Relaxed surfaces of Sr3Sn2O7 (Cmc21)

Miller indices refer to the conventional cell with roughly a = 20.7 Å, b = 5.7 Å, c = 5.8 Å. A slab's termination, or an adsorbate's site, needn't be the most stable one. Unless it was free, the lattice is the bulk crystal's, which may come from another functional.

A (100) slab (14 O, 4 Sn and 6 Sr atoms), relaxed in r2SCAN:
24
Lattice="5.7271 0 0 0 5.7546 0 0 0 23.5315" pbc="T T F"
O 2.976 1.745 7.716
O 0.113 4.01 7.716
Sr 5.547 1.544 7.892
Sr 2.683 4.211 7.892
O 1.186 0.25 9.51
O 4.05 5.504 9.51
Sn 2.862 1.428 9.725
Sn 5.726 4.326 9.725
O 4.532 2.643 9.997
O 1.669 3.112 9.997
O 2.791 1.086 11.766
Sr 0.171 1.455 11.766
Sr 3.034 4.299 11.766
O 5.654 4.668 11.766
O 4.532 2.643 13.534
O 1.669 3.112 13.534
Sn 2.862 1.428 13.807
Sn 5.726 4.326 13.807
O 1.186 0.25 14.021
O 4.05 5.504 14.021
Sr 5.547 1.544 15.64
Sr 2.683 4.211 15.64
O 2.976 1.745 15.816
O 0.113 4.01 15.816
